Relaxed point defects in LuBiO3 (R3c)

Each is one defect in a periodic cell, named by the atoms that it adds and removes. Nearby atoms may have rearranged, and its site needn't be the most stable one. Unless it was free, the lattice is the bulk crystal's, which may come from another functional.

O in place of one Bi atom (Bi11Lu12O37, charge -4, atomic moments summing to 0.9 μB), loosely relaxed in r2SCAN:
60
Lattice="5.9555 -6.8768 -4.9651 -2.9778 8.5961 -4.9651 5.9555 6.8768 4.9651" pbc="T T T"
O 3.729 3.423 -8.597
Lu 2.906 5.024 -7.427
O 4.935 -1.29 -5.859
O 5.509 1.487 -5.85
O 4.636 4.918 -5.868
O 2.498 6.709 -5.831
O 1.962 3.987 -5.714
Lu 5.949 3.416 -5.009
Lu 0.053 3.422 -4.926
Lu 3.014 -1.634 -4.805
Lu 8.787 8.574 -4.594
Bi 5.934 0.043 -4.272
Bi 3.019 5.216 -4.245
O -1.283 7.034 -4.245
Bi 8.867 5.355 -4.15
O 4.033 -3.195 -3.529
O 3.816 -0.069 -3.494
O 7.268 -2.092 -3.372
O 6.944 2.227 -3.369
O 4.312 3.234 -3.386
O 1.43 8.246 -3.365
O 6.866 8.881 -3.425
O 3.555 10.193 -3.418
O 1.02 2.078 -3.319
O 0.66 4.888 -3.278
O 6.501 5.008 -3.346
O 4.153 7.411 -3.324
O 8.34 7.109 -3.018
Lu 3.031 1.684 -2.558
Lu 8.884 1.76 -2.508
Lu -0.015 6.842 -2.488
Lu 6.244 7.039 -2.373
Lu 2.923 12.011 -2.401
Bi 8.803 -1.725 -1.811
Bi 5.928 3.547 -1.794
Bi 2.996 8.472 -1.794
Bi -0.022 3.328 -1.73
Bi 2.673 -1.711 -1.296
O 1.875 0.46 -0.98
O 7.799 0.564 -0.963
O 4.589 1.4 -0.971
O 8.292 3.434 -0.992
O 1.746 6.579 -1.046
O 4.697 11.725 -0.984
O 10.483 1.452 -0.895
O 2.448 3.222 -0.905
O 4.879 5.601 -0.862
O 1.882 10.76 -0.933
O 2.327 13.576 -0.854
O 5.358 8.378 -0.749
O 7.424 6.527 -0.556
Lu 5.94 0.032 -0.014
Lu 2.952 5.145 -0.021
Bi 2.87 1.708 0.643
Bi 8.805 1.883 0.642
Bi 5.869 6.862 0.833
O 3.992 3.957 1.64
O 3.333 6.727 1.552
O 4.405 10.015 1.657
O 7.334 4.973 1.835

Lu in place of one O atom (Bi12Lu13O35, charge +1), loosely relaxed in r2SCAN:
60
Lattice="5.9555 -6.8768 -4.9651 -2.9778 8.5961 -4.9651 5.9555 6.8768 4.9651" pbc="T T T"
O 3.204 3.323 -8.474
Lu 2.948 5.222 -7.345
Bi 2.031 2.029 -7.067
O 4.679 4.41 -6.052
O 4.946 -1.341 -5.867
O 2.21 6.726 -5.766
O 5.271 1.587 -5.584
Lu 2.989 -1.643 -4.973
Lu 3.532 2.922 -4.968
Lu 6.391 3.469 -4.998
Bi 5.977 0.106 -4.066
O 1.671 2.318 -3.956
Bi 2.395 5.537 -3.86
O 7.029 8.086 -3.796
O -1.755 7.262 -3.717
O 4.016 7.33 -3.551
O 3.991 -2.946 -3.36
O 3.529 -0.101 -3.368
O 7.063 2.092 -3.366
O 6.626 4.852 -3.372
O 0.184 5.03 -3.42
O 3.69 10.114 -3.415
O 7.296 -1.98 -3.218
O 4.482 3.063 -3.165
O 1.296 8.557 -3.214
Lu 5.804 6.675 -2.619
Lu 9.02 1.612 -2.523
Lu -0.094 7.048 -2.347
Lu 2.926 1.727 -2.248
Bi 2.895 -1.667 -1.796
Bi 3.074 8.613 -1.816
Bi 8.9 -1.725 -1.68
Bi 6.121 3.453 -1.727
Bi -0.191 3.544 -1.645
O 5.514 8.375 -1.082
O 1.857 0.421 -0.983
O 7.848 0.41 -0.997
O 8.471 3.287 -0.968
O 7.427 6.384 -1.004
O 2.221 10.605 -1.01
O 4.713 11.794 -0.993
O 10.565 1.506 -0.933
O 4.825 5.564 -0.88
O 2.426 13.469 -0.935
O 2.158 3.304 -0.83
O 4.503 1.583 -0.661
O 1.549 6.731 -0.675
Lu 5.941 0.073 -0.017
Lu 2.893 5.152 0.05
Lu 5.958 10.268 -0.014
Bi 6.017 6.812 0.567
Bi 8.962 1.789 0.677
Bi 3.321 12.221 0.674
Bi 2.917 1.797 0.893
O 7.242 4.927 1.503
O 4.533 9.75 1.505
O 3.935 3.734 1.604
O 3.637 6.507 1.727
Lu 5.955 3.41 2.404
Lu 5.957 6.868 4.855

Lu in place of one O atom (Bi12Lu13O35, charge +3), loosely relaxed in r2SCAN:
60
Lattice="5.9555 -6.8768 -4.9651 -2.9778 8.5961 -4.9651 5.9555 6.8768 4.9651" pbc="T T T"
O 4.027 0.605 -8.539
Bi 2.783 1.919 -7.403
O 4.63 4.795 -6.101
O 4.948 -1.386 -5.894
O 2.325 6.677 -5.87
O 5.084 1.489 -5.768
Lu 5.94 3.448 -5.01
Lu 2.942 8.542 -4.882
Lu 3.127 1.473 -4.703
Bi 2.789 4.932 -4.372
Bi 6.106 0.02 -4.16
O 6.279 -5.134 -3.743
O 7.169 8.224 -3.733
O 6.983 2.083 -3.465
O 1.356 2.169 -3.549
O 4.234 2.953 -3.465
O 3.98 -2.93 -3.352
O 7.336 -1.817 -3.363
O 6.51 4.903 -3.366
O 0.56 5.025 -3.376
O 3.661 10.141 -3.351
O 3.549 -0.042 -3.331
O 4.018 7.443 -3.282
O 1.326 8.484 -3.196
Lu 5.989 -3.256 -2.575
Lu 8.961 1.693 -2.581
Lu 5.881 6.839 -2.494
Lu -0.045 6.936 -2.451
Lu 2.962 1.864 -1.962
Bi 2.947 -1.707 -1.752
Bi 6.069 3.406 -1.798
Bi 8.944 -1.76 -1.734
Bi -0.083 3.588 -1.709
Bi 3.053 8.667 -1.725
O 10.496 1.576 -1.026
O 8.226 3.279 -0.991
O 2.368 13.552 -1.017
O 1.977 0.357 -0.87
O 7.822 0.47 -0.933
O 5.486 8.416 -0.911
O 1.929 10.804 -0.918
O 4.612 11.808 -0.922
O 5.09 5.554 -0.812
O 1.606 6.72 -0.827
O 7.767 6.802 -0.769
O 2.223 3.34 -0.653
O 4.563 1.597 -0.515
Lu 8.942 5.072 -0.007
Lu 3.043 5.23 -0.007
Lu 5.895 10.315 0.047
Bi 8.844 1.658 0.615
Bi 2.96 12.086 0.592
Bi 6.024 6.883 0.734
Bi 3.006 1.786 1.049
O 4.359 10.074 1.543
O 3.947 3.807 1.611
O 7.299 4.963 1.55
O 3.657 6.635 1.635
Lu 5.984 3.449 2.392
Lu 5.918 6.93 4.569

Lu in place of one O atom (Bi12Lu13O35, charge +5), loosely relaxed in r2SCAN:
60
Lattice="5.9555 -6.8768 -4.9651 -2.9778 8.5961 -4.9651 5.9555 6.8768 4.9651" pbc="T T T"
Bi 2.885 1.877 -7.467
O 4.988 -1.43 -5.949
O 5.212 1.418 -5.779
O 3.833 4.051 -5.806
O 2.493 6.54 -5.682
Lu 3.03 -1.792 -4.985
Lu 5.891 3.407 -4.98
Lu 2.951 8.565 -4.865
Lu 3.258 1.584 -4.761
Bi 6.154 0.016 -4.17
Bi 2.958 5.235 -4.012
O 6.294 -5.135 -3.783
O 1.493 2.353 -3.794
O -1.854 7.515 -3.687
O 7.197 8.212 -3.742
O 3.616 -0.057 -3.455
O 7.005 2.123 -3.486
O 0.71 5.102 -3.495
O 6.337 4.934 -3.39
O 3.993 -2.986 -3.325
O 7.365 -1.9 -3.276
O 4.349 2.848 -3.32
O 3.933 7.249 -3.264
O 3.676 10.091 -3.345
O 1.376 8.464 -3.181
Lu 8.956 1.777 -2.566
Lu 5.964 -3.294 -2.519
Lu 0 6.936 -2.491
Lu 5.916 6.895 -2.447
Lu 2.9 1.868 -1.994
Bi 2.855 -1.618 -1.808
Bi 5.992 3.434 -1.79
Bi 8.917 -1.586 -1.652
Bi -0.053 3.578 -1.71
Bi 2.993 8.662 -1.676
O 1.658 0.262 -1.471
O 2.283 13.578 -1.055
O 10.5 1.727 -1.008
O 8.221 3.265 -0.965
O 7.896 0.41 -0.916
O 5.468 8.478 -0.928
O 1.873 10.802 -0.942
O 4.551 11.897 -0.903
O 5.109 5.605 -0.759
O 1.674 6.66 -0.838
O 7.8 6.811 -0.801
O 2.291 3.318 -0.606
O 4.452 1.45 -0.543
Lu 3.092 5.215 0.081
Lu 5.831 10.379 0.064
Bi 2.879 12.152 0.549
Bi 8.88 1.747 0.647
Bi 6.151 6.951 0.723
Bi 3.067 1.887 1.082
O 7.337 4.943 1.525
O 3.997 3.781 1.605
O 4.377 10.14 1.554
O 3.659 6.626 1.79
Lu 6 3.442 2.378
Lu 5.838 6.985 4.493

Lu in place of one O atom (Bi12Lu13O35, charge +2, atomic moments summing to 0.7 μB), loosely relaxed in r2SCAN:
60
Lattice="5.9555 -6.8768 -4.9651 -2.9778 8.5961 -4.9651 5.9555 6.8768 4.9651" pbc="T T T"
O 3.306 3.53 -8.477
Bi 1.904 2.754 -6.966
O 4.851 -1.337 -5.931
O 5.348 1.465 -5.853
O 4.567 4.909 -5.938
O 2.316 6.648 -5.786
Lu 3.366 1.229 -5.067
Lu 5.978 3.459 -5.076
Lu 5.948 -6.821 -4.928
Lu 2.922 8.546 -4.905
Bi 3.015 5.096 -4.273
Bi 6.233 0.092 -4.165
O 1.513 2.098 -3.928
O 4.27 2.833 -3.656
O -1.849 7.172 -3.678
O 6.972 8.288 -3.709
O 7.087 2.088 -3.533
O 4.073 -2.786 -3.373
O 7.422 -1.765 -3.369
O 3.43 -0.071 -3.368
O 6.389 4.9 -3.399
O 0.648 4.936 -3.264
O 3.924 7.19 -3.334
O 1.324 8.423 -3.271
O 3.633 10.048 -3.348
Lu 6.04 -3.104 -2.563
Lu 9.012 1.702 -2.518
Lu 5.887 6.82 -2.465
Lu -0.06 6.906 -2.526
Lu 2.978 11.978 -2.514
Lu 2.902 1.842 -2.217
Bi 6.026 3.397 -1.851
Bi 2.907 -1.655 -1.798
Bi 9.05 -1.649 -1.7
Bi 2.933 8.645 -1.719
Bi -0.103 3.653 -1.546
O 8.141 3.289 -1.095
O 7.814 0.418 -0.968
O 1.93 10.686 -1.028
O 2.38 13.586 -0.956
O 1.852 0.49 -0.905
O 10.504 1.557 -0.892
O 5.421 8.4 -0.874
O 2.342 3.347 -0.764
O 5.136 5.504 -0.797
O 1.655 6.641 -0.822
O 7.732 6.657 -0.823
O 4.582 11.794 -0.847
O 4.519 1.48 -0.684
Lu 8.882 4.978 -0.018
Lu 3.134 5.201 0.023
Lu 5.851 10.336 0.167
Bi 8.825 1.63 0.652
Bi 6.14 6.924 0.734
Bi 3.046 12.223 0.68
Bi 2.978 1.784 0.869
O 3.976 3.797 1.609
O 7.309 4.857 1.574
O 3.712 6.66 1.664
O 4.446 10.065 1.718

Lu in place of one O atom (Bi12Lu13O35, charge +4, atomic moments summing to 0.8 μB), loosely relaxed in r2SCAN:
60
Lattice="5.9555 -6.8768 -4.9651 -2.9778 8.5961 -4.9651 5.9555 6.8768 4.9651" pbc="T T T"
O 3.29 3.474 -8.541
Bi 1.954 2.528 -7.117
O 4.919 -1.401 -5.959
O 5.355 1.453 -5.801
O 4.207 4.517 -5.846
O 2.299 6.509 -5.677
Lu 5.969 3.452 -5.033
Lu 3.397 1.342 -4.933
Lu 2.883 8.515 -4.905
Bi 6.253 0.095 -4.143
Bi 3.041 5.231 -4.056
O 1.651 2.316 -4.01
O -1.757 7.272 -3.811
O 7.112 8.198 -3.685
O 7.106 2.108 -3.495
O 3.56 -0.099 -3.435
O 4.395 2.763 -3.449
O 6.356 4.873 -3.353
O 3.971 7.145 -3.401
O 3.579 10.088 -3.418
O 3.962 -2.914 -3.318
O 7.404 -1.825 -3.277
O 0.67 5.003 -3.326
O 1.384 8.41 -3.206
Lu 5.977 -3.172 -2.536
Lu 9.046 1.724 -2.542
Lu -0.053 6.936 -2.511
Lu 5.89 6.805 -2.432
Lu 2.855 1.872 -2.135
Bi 6.004 3.338 -1.857
Bi 2.809 -1.566 -1.808
Bi 2.933 8.729 -1.689
Bi 8.978 -1.59 -1.634
O 1.498 0.35 -1.56
Bi -0.066 3.636 -1.623
O 1.877 10.648 -1.107
O 7.817 0.397 -0.96
O 8.202 3.24 -1
O 5.584 8.534 -1.037
O 2.317 13.58 -0.968
O 10.464 1.61 -0.883
O 4.574 11.853 -0.884
O 1.707 6.675 -0.788
O 7.81 6.753 -0.817
O 5.125 5.596 -0.735
O 4.359 1.343 -0.621
O 2.339 3.316 -0.648
Lu 8.95 5.027 -0.02
Lu 3.132 5.217 0.079
Lu 5.874 10.378 0.107
Bi 8.763 1.722 0.599
Bi 3.09 12.343 0.676
Bi 6.209 6.941 0.764
Bi 3.048 1.884 1.043
O 7.272 4.947 1.518
O 3.98 3.762 1.617
O 4.486 10.04 1.637
O 3.724 6.606 1.778
Lu 5.968 3.419 2.444
Lu 5.944 6.977 4.825

Bi in place of one O atom (Bi13Lu12O35, charge +1), loosely relaxed in r2SCAN:
60
Lattice="5.9555 -6.8768 -4.9651 -2.9778 8.5961 -4.9651 5.9555 6.8768 4.9651" pbc="T T T"
Bi 3.294 0.583 -6.84
Bi 2.149 2.967 -5.962
O 4.174 4.418 -5.973
O 5.346 1.443 -5.825
O 2.474 6.667 -5.813
O 5.005 -1.3 -5.746
Lu 5.816 3.368 -4.984
Bi 8.661 5.156 -4.336
O 6.593 -4.753 -4.18
Bi 5.911 0.009 -4.195
Bi 2.983 5.306 -4.108
O -1.37 7.776 -3.655
O 0.79 5.183 -3.56
O 6.414 4.985 -3.499
O 7.638 7.833 -3.468
O 7.304 -1.841 -3.434
O 3.583 -0.223 -3.391
O 3.718 10.185 -3.421
O 3.949 -3.107 -3.306
O 6.896 2.194 -3.269
O 4.322 3.222 -3.302
O 4.079 7.407 -3.332
O 1.573 8.449 -3.276
O 0.732 2.174 -3.021
Lu 5.997 -3.272 -2.637
Lu 2.89 1.733 -2.641
Lu 5.995 6.848 -2.481
Lu 0.28 6.934 -2.473
Lu 8.864 1.718 -2.412
Bi 9.065 -1.675 -1.764
Bi 5.846 3.399 -1.763
Bi 3.104 8.656 -1.76
Bi 2.888 -1.684 -1.677
Bi 0.119 3.191 -1.168
O 2.007 0.421 -1.073
O 2.32 13.704 -1.126
O 4.652 1.488 -0.987
O 2.449 3.278 -0.96
O 10.561 1.481 -0.92
O 4.799 5.855 -0.872
O 1.806 10.819 -0.936
O 4.491 11.816 -0.851
O 8.01 0.3 -0.841
O 7.439 6.249 -0.839
O 1.759 6.806 -0.839
O 5.841 8.614 -0.836
O 8.272 3.072 -0.679
Lu 0.064 0.011 -0.045
Lu 6.009 0.04 -0.04
Lu 2.969 5.205 0.009
Lu 8.962 4.989 0.1
Lu 5.625 10.452 0.462
Bi 2.95 1.716 0.616
Bi 5.979 6.854 0.73
Bi 8.941 1.658 0.828
O 4.002 3.847 1.503
O 3.843 10.238 1.529
O 7.325 4.952 1.679
O 3.615 6.672 1.702
Lu 5.95 3.45 2.418

Bi in place of one O atom (Bi13Lu12O35, charge +3), loosely relaxed in r2SCAN:
60
Lattice="5.9555 -6.8768 -4.9651 -2.9778 8.5961 -4.9651 5.9555 6.8768 4.9651" pbc="T T T"
O 3.539 3.188 -8.376
Bi 3.218 1.256 -7.194
O 5.404 1.532 -5.987
O 4.923 -1.247 -5.866
O 2.411 6.714 -5.862
O 4.349 4.719 -5.784
Lu 5.924 3.414 -5
Lu 3.014 -1.752 -4.88
Bi 2.538 2.74 -4.849
Bi 8.747 5.244 -4.395
Bi 5.99 -0.004 -4.312
Bi 3.072 5.554 -4.103
O -1.679 7.128 -3.762
O 7.455 8.07 -3.627
O 4.143 7.454 -3.456
O 7.231 -1.943 -3.439
O 6.908 2.222 -3.352
O 0.628 4.928 -3.364
O 6.403 4.997 -3.432
O 1.52 8.292 -3.393
O 3.652 10.162 -3.421
O 3.97 -3.161 -3.292
O 1.077 2.155 -3.275
O 4.104 3.294 -3.322
O 3.69 -0.307 -3.211
Lu 6.003 -3.392 -2.532
Lu 8.888 1.733 -2.502
Lu 0.17 6.84 -2.531
Lu 6.012 6.928 -2.487
Lu 3.088 1.568 -2.234
Bi 8.95 -1.654 -1.787
Bi 6.03 3.538 -1.753
Bi 2.996 8.708 -1.827
Bi 2.958 -1.77 -1.692
Bi -0.002 3.517 -1.69
O 2.285 13.624 -1.078
O 10.576 1.586 -0.966
O 1.843 10.759 -1.018
O 7.967 0.412 -0.943
O 4.915 5.666 -0.89
O 7.609 6.503 -0.912
O 1.682 6.638 -0.904
O 5.569 8.51 -0.881
O 4.418 11.769 -0.942
O 2.048 0.333 -0.828
O 4.66 1.651 -0.762
O 8.243 3.212 -0.796
O 2.26 3.164 -0.749
Lu 5.991 0.112 -0.095
Lu 2.976 5.134 -0.023
Lu 5.606 10.426 0.136
Bi 8.951 1.693 0.708
Bi 5.988 6.844 0.658
Bi 2.954 1.772 0.847
O 3.923 3.837 1.553
O 7.315 4.973 1.626
O 3.57 6.657 1.632
O 4.204 10.175 1.658
Lu 5.92 3.47 2.346
Lu 5.949 6.942 4.705

Bi in place of one O atom (Bi13Lu12O35, charge +5), loosely relaxed in r2SCAN:
60
Lattice="5.9555 -6.8768 -4.9651 -2.9778 8.5961 -4.9651 5.9555 6.8768 4.9651" pbc="T T T"
O 3.715 3.262 -8.456
Bi 3.376 1.486 -7.014
O 5.543 1.485 -6.244
O 4.952 -1.336 -5.915
O 4.104 4.369 -5.903
O 2.861 6.719 -5.867
Lu 5.84 3.319 -5.065
Lu 3.004 -1.748 -4.87
Bi 2.132 3.167 -4.781
Bi 6.05 -0.121 -4.454
Bi 8.423 5.441 -4.391
Bi 3.676 5.69 -4.074
O 0.754 4.738 -3.82
O 5.869 5.331 -3.801
O 7.16 -1.943 -3.688
O 3.928 2.889 -3.702
O -1.826 7.157 -3.598
O 1.515 8.204 -3.533
O 7.54 8.253 -3.47
O 4.247 7.683 -3.367
O 3.589 10.235 -3.378
O 3.947 -3.258 -3.254
O 1.143 1.992 -3.256
O 6.948 2.438 -3.348
O 3.807 -0.411 -3.224
Lu 0.191 6.671 -2.755
Lu 6.016 -3.331 -2.611
Lu 8.851 1.773 -2.455
Lu 6.106 7.077 -2.357
Lu 3.131 1.449 -2.282
Bi 2.836 8.655 -1.879
Bi 8.867 -1.593 -1.848
Bi 2.931 -1.804 -1.68
Bi -0.002 3.395 -1.653
Bi 6.06 3.468 -1.644
O 1.689 6.513 -1.136
O 2.088 13.763 -1.056
O 4.879 1.719 -0.979
O 1.746 10.869 -1.006
O 8.044 0.426 -0.911
O 10.639 1.683 -0.922
O 4.951 5.716 -0.901
O 2.11 0.227 -0.807
O 2.379 3.078 -0.81
O 7.658 6.623 -0.797
O 5.455 8.544 -0.787
O 4.201 12.047 -0.802
O 8.113 3.197 -0.706
Lu 0.019 0.098 -0.179
Lu 6.038 0.133 -0.12
Lu 3.01 5.106 -0.123
Lu 5.175 10.459 0.093
Bi 5.938 6.875 0.725
Bi 8.889 1.674 0.824
Bi 2.949 1.784 0.861
O 3.886 3.885 1.522
O 3.453 6.714 1.579
O 7.347 4.994 1.719
O 4.169 10.267 1.846
Lu 5.842 3.518 2.378

Bi in place of one O atom (Bi13Lu12O35, charge -1), loosely relaxed in r2SCAN:
60
Lattice="5.9555 -6.8768 -4.9651 -2.9778 8.5961 -4.9651 5.9555 6.8768 4.9651" pbc="T T T"
Bi 3.269 0.815 -6.681
Bi 1.876 3.174 -6.247
O 4.781 4.971 -6.139
O 5.467 1.518 -5.857
O 2.443 6.707 -5.909
O 5.075 -1.283 -5.789
Lu 5.864 3.48 -5.017
Lu 3.024 -1.776 -4.907
Bi 2.885 5.125 -4.274
Bi 8.705 5.259 -4.256
O 6.558 -4.717 -4.221
Bi 5.892 0.086 -4.196
O 0.703 5.056 -3.578
O -1.447 7.768 -3.602
O 3.614 10.315 -3.568
O 7.357 -1.749 -3.481
O 3.642 -0.111 -3.494
O 6.911 2.186 -3.372
O 4.307 3.209 -3.376
O 6.492 4.975 -3.379
O 7.615 7.81 -3.394
O 1.464 8.377 -3.4
O 4.049 -2.953 -3.338
O 4.165 7.621 -3.302
O 0.711 2.07 -3.091
Lu 6.126 -3.221 -2.646
Lu 2.878 1.718 -2.626
Lu 8.84 1.729 -2.477
Lu 0.219 6.843 -2.521
Lu 5.946 6.846 -2.37
Bi 9.045 -1.704 -1.795
Bi 5.849 3.418 -1.779
Bi 2.939 -1.832 -1.679
Bi 3.016 8.592 -1.736
Bi 0.08 3.152 -1.207
O 2.399 13.738 -1.098
O 1.979 0.408 -1.047
O 4.559 1.442 -1.005
O 10.529 1.435 -0.985
O 2.413 3.269 -0.998
O 1.856 6.76 -1.025
O 7.881 0.45 -0.904
O 4.902 5.504 -0.908
O 4.559 11.806 -0.851
O 8.305 3.199 -0.766
O 1.853 10.951 -0.848
O 7.42 6.427 -0.74
O 5.141 8.298 -0.612
Lu 2.98 5.179 -0.058
Lu 0.012 0.029 -0.001
Lu 5.945 0.016 -0.033
Lu 5.542 10.291 0.424
Bi 2.922 1.612 0.59
Bi 8.758 1.705 0.731
Bi 5.834 6.794 0.853
O 4.017 3.933 1.545
O 3.582 6.766 1.531
O 3.814 10.32 1.605
O 7.422 4.844 1.67
Lu 5.947 3.467 2.466

Bi in place of one O atom (Bi13Lu12O35, charge -3), loosely relaxed in r2SCAN:
60
Lattice="5.9555 -6.8768 -4.9651 -2.9778 8.5961 -4.9651 5.9555 6.8768 4.9651" pbc="T T T"
Bi 3.299 0.802 -6.526
Bi 1.834 3.198 -6.386
Bi 0.213 6.541 -6.314
O 4.742 5.019 -6.194
O 5.519 1.501 -5.773
O 5.223 -1.432 -5.487
Lu 5.774 3.511 -4.971
Lu -2.928 8.61 -4.929
Lu 3.006 -1.804 -4.751
Bi 2.361 5.155 -4.255
O 6.489 -4.651 -4.218
Bi 8.679 5.212 -4.242
Bi 5.806 0.061 -3.875
O 3.589 0.175 -3.814
O 3.623 10.345 -3.672
O 7.485 -1.755 -3.496
O -1.388 7.915 -3.495
O 1.404 8.382 -3.458
O 6.542 4.986 -3.401
O 4.191 7.643 -3.389
O 6.938 2.195 -3.33
O 4.404 3.183 -3.252
O 7.657 7.827 -3.333
O 3.915 -3.056 -3.165
O 0.742 2.01 -3.151
O 0.367 4.876 -3.219
Lu 6.147 -3.138 -2.679
Lu 2.869 1.789 -2.561
Lu 8.871 1.664 -2.503
Lu 5.951 6.837 -2.405
Lu 0.199 6.887 -2.346
Bi 9.09 -1.743 -1.833
O 5.375 -1.179 -1.805
Bi 3.078 8.596 -1.792
Bi 5.909 3.388 -1.709
Bi 0.045 3.214 -1.249
O 2.06 6.753 -1.227
O 2.016 0.486 -0.971
O 7.83 0.463 -0.95
O 10.506 1.277 -0.982
O 2.275 3.359 -1.027
O 2.49 13.696 -1.038
O 4.535 1.582 -0.911
O 4.96 5.46 -0.929
O 4.614 11.676 -0.894
O 8.518 3.193 -0.782
O 7.454 6.38 -0.799
O 1.785 10.98 -0.843
O 5.122 8.23 -0.712
Lu 5.906 0.038 -0.082
Lu 3.008 5.19 -0.111
Lu 5.518 10.133 0.395
Bi 2.889 1.56 0.697
Bi 8.786 1.628 0.676
Bi 5.923 6.663 0.857
O 4.091 3.952 1.539
O 7.265 4.859 1.523
O 3.635 6.74 1.492
O 3.732 10.2 1.452
Lu 6.016 3.45 2.472

Bi in place of one O atom (Bi13Lu12O35, charge +2, atomic moments summing to 0.8 μB), loosely relaxed in r2SCAN:
60
Lattice="5.9555 -6.8768 -4.9651 -2.9778 8.5961 -4.9651 5.9555 6.8768 4.9651" pbc="T T T"
Bi 3.364 0.478 -6.813
Bi 2.078 2.86 -6.084
O 4.095 4.368 -5.982
O 5.332 1.403 -5.877
O 2.524 6.7 -5.81
O 5.038 -1.37 -5.708
Lu 5.79 3.345 -5.03
Bi 8.641 5.113 -4.337
Bi 5.923 -0.001 -4.198
O 6.56 -4.745 -4.142
Bi 3.099 5.398 -4.117
O 0.903 5.191 -3.664
O -1.391 7.649 -3.671
O 6.339 5.028 -3.567
O 7.281 -1.819 -3.455
O 3.612 -0.241 -3.368
O 4.292 3.177 -3.364
O 3.724 10.198 -3.417
O 6.906 2.234 -3.307
O 4.085 7.409 -3.344
O 7.627 8.001 -3.349
O 1.579 8.453 -3.272
O 3.908 -3.126 -3.221
O 0.849 2.213 -3.129
Lu 5.987 -3.226 -2.63
Lu 2.932 1.691 -2.58
Lu 0.327 6.898 -2.516
Lu 6.006 6.864 -2.46
Lu 8.865 1.727 -2.423
Bi 5.828 3.414 -1.816
Bi 9.039 -1.662 -1.75
Bi 3.091 8.66 -1.738
Bi 2.864 -1.701 -1.625
Bi 0.134 3.164 -1.197
O 2.268 13.684 -1.06
O 1.978 0.434 -1.031
O 4.645 1.532 -0.963
O 10.585 1.465 -0.963
O 1.811 10.774 -0.952
O 2.447 3.274 -0.925
O 4.798 5.886 -0.867
O 1.775 6.814 -0.86
O 5.865 8.639 -0.858
O 7.999 0.32 -0.845
O 7.439 6.243 -0.808
O 4.472 11.841 -0.843
O 8.267 3.081 -0.684
Lu 0.052 0.006 -0.011
Lu 5.992 0.085 -0.04
Lu 2.977 5.22 0.016
Lu 8.961 4.97 0.152
Lu 5.635 10.477 0.445
Bi 2.934 1.761 0.658
Bi 8.901 1.646 0.806
Bi 5.99 6.858 0.751
O 3.978 3.846 1.524
O 3.878 10.232 1.531
O 7.303 4.983 1.719
O 3.602 6.666 1.711
Lu 5.933 3.454 2.422

Bi in place of one O atom (Bi13Lu12O35, charge +4, atomic moments summing to 0.8 μB), loosely relaxed in r2SCAN:
60
Lattice="5.9555 -6.8768 -4.9651 -2.9778 8.5961 -4.9651 5.9555 6.8768 4.9651" pbc="T T T"
O 3.688 3.228 -8.386
Bi 3.339 1.201 -7.001
O 5.513 1.501 -6.169
O 4.94 -1.323 -5.87
O 4.279 4.573 -5.927
O 2.698 6.703 -5.846
Lu 5.883 3.351 -5.063
Bi 2.3 3.108 -5.034
Lu 2.99 -1.794 -4.834
Bi 6.048 -0.062 -4.411
Bi 8.568 5.399 -4.395
Bi 3.611 5.657 -4.063
O 3.989 2.893 -3.802
O -1.747 7.082 -3.793
O 5.857 5.253 -3.707
O 7.157 -1.922 -3.631
O 1.145 2.099 -3.462
O 7.516 8.197 -3.464
O 1.499 8.283 -3.509
O 0.59 4.794 -3.439
O 4.22 7.643 -3.419
O 3.555 10.234 -3.421
O 6.97 2.415 -3.349
O 3.925 -3.241 -3.234
O 3.748 -0.377 -3.231
Lu 0.205 6.772 -2.7
Lu 6.001 -3.33 -2.607
Lu 3.079 1.543 -2.364
Lu 8.866 1.74 -2.436
Lu 6.047 7.025 -2.386
Bi 2.896 8.737 -1.872
Bi 8.922 -1.618 -1.807
Bi 2.928 -1.754 -1.661
Bi 0.014 3.533 -1.662
Bi 6.066 3.468 -1.655
O 4.853 1.713 -1.059
O 1.68 6.57 -1.042
O 1.786 10.836 -1.035
O 2.155 13.73 -1.047
O 2.045 0.317 -0.891
O 7.999 0.393 -0.919
O 10.542 1.627 -0.863
O 4.949 5.718 -0.853
O 7.644 6.541 -0.855
O 2.378 3.152 -0.848
O 5.435 8.531 -0.81
O 4.27 11.906 -0.835
O 8.107 3.183 -0.708
Lu 0.002 0.117 -0.147
Lu 5.99 0.14 -0.136
Lu 3.007 5.144 -0.075
Lu 5.341 10.433 0.188
Bi 5.953 6.911 0.727
Bi 8.923 1.639 0.796
Bi 2.876 1.792 0.823
O 3.873 3.863 1.538
O 3.516 6.698 1.615
O 7.335 4.999 1.727
O 4.136 10.242 1.823
Lu 5.855 3.509 2.366
